Relaxed structures: In0.3125Ga0.6875As/In0.25Al0.6875Ga0.0625As on In0.25Al0.75As(001)

Each layer is strained to the substrate's lattice, and an alloy is one quasirandom cell.

A superlattice of the two layers (Al16As48Ga16In16), relaxed in r2SCAN:
96
Lattice="8.1614 0 0 0 8.1614 0 0 0 34.709" pbc="T T T"
In 0.016 8.114 0.741
In 0.014 4.124 0.753
Ga 4.072 4.127 0.818
In 4.065 8.123 0.801
As 6.046 4.196 2.241
As 2.117 4.086 2.32
As 6.14 8.052 2.321
As 2.025 0.003 2.401
In 6.117 2.062 3.726
Ga 2.05 6.109 3.748
Ga 6.114 6.105 3.739
Ga 2.053 2.06 3.756
As 4.097 6.12 5.13
As 8.148 6.105 5.118
As 4 2.041 5.229
As 0.087 2.051 5.217
Ga -0.001 4.109 6.546
Ga 4.083 4.111 6.546
Ga -0.001 8.129 6.548
Ga 4.083 8.13 6.548
As 6.123 4.08 7.94
As 2.04 4.179 7.883
As 2.051 8.061 7.905
As 6.109 0.002 7.962
Ga 2.052 6.105 9.345
Ga 6.112 6.107 9.349
In 2.052 2.052 9.365
Ga 6.107 2.057 9.362
As 4.068 6.035 10.744
As 0.015 6.122 10.692
As 8.063 2.034 10.807
As 4.176 2.136 10.861
In 0.012 4.116 12.339
Ga 4.083 4.123 12.285
In 4.078 8.129 12.292
In 0.012 8.121 12.353
As 2.166 4.083 13.833
As 6.006 4.189 13.77
As 2.076 0.008 13.943
As 6.096 8.059 13.884
Ga 2.11 2.072 15.288
In 6.062 2.074 15.284
Ga 2.103 6.099 15.272
Ga 6.061 6.092 15.275
As 8.153 6.085 16.538
As 0.1 2.071 16.655
As 4.094 6.105 16.757
As 3.989 2.057 16.873
Al 4.078 4.115 18.224
In 8.156 4.119 18.22
Al 4.078 8.129 18.169
In 8.154 8.12 18.152
As 2.141 8.035 19.618
As 6.02 4.083 19.731
As 2.135 4.202 19.683
As 6.012 8.159 19.669
In 2.085 2.016 21.084
Al 6.072 2.019 21.083
Al 2.083 6.143 21.133
Al 6.074 6.143 21.089
As 8.151 6.223 22.424
As 8.061 1.94 22.49
As 4.181 2.038 22.625
As 4.09 6.125 22.559
Al 8.142 8.148 23.945
Al 4.098 4.092 23.959
In 8.142 4.096 23.95
Al 4.098 8.15 23.957
As 2.051 8.156 25.322
As 2.144 4.082 25.418
As 6.111 8.149 25.353
As 6.012 4.087 25.452
Ga 2.089 2.014 26.759
Al 6.08 2.013 26.76
Al 2.089 6.143 26.762
Al 6.08 6.144 26.763
As 8.16 2.021 28.046
As 8.156 6.138 28.024
As 4.09 2.015 28.23
As 4.097 6.146 28.211
Al 4.098 4.091 29.587
In 8.131 4.089 29.603
Al 4.096 8.15 29.639
In 8.131 8.15 29.664
As 2.141 4.167 31.018
As 6.007 4.076 31.127
As 2.151 8.075 31.086
As 5.991 0.006 31.191
In 2.098 2.066 32.542
Al 2.09 6.094 32.492
Al 6.061 6.097 32.533
Al 6.058 2.066 32.552
As 0.016 6.113 33.782
As 8.064 2.043 33.922
As 4.052 6.023 33.965
As 4.175 2.144 34.105
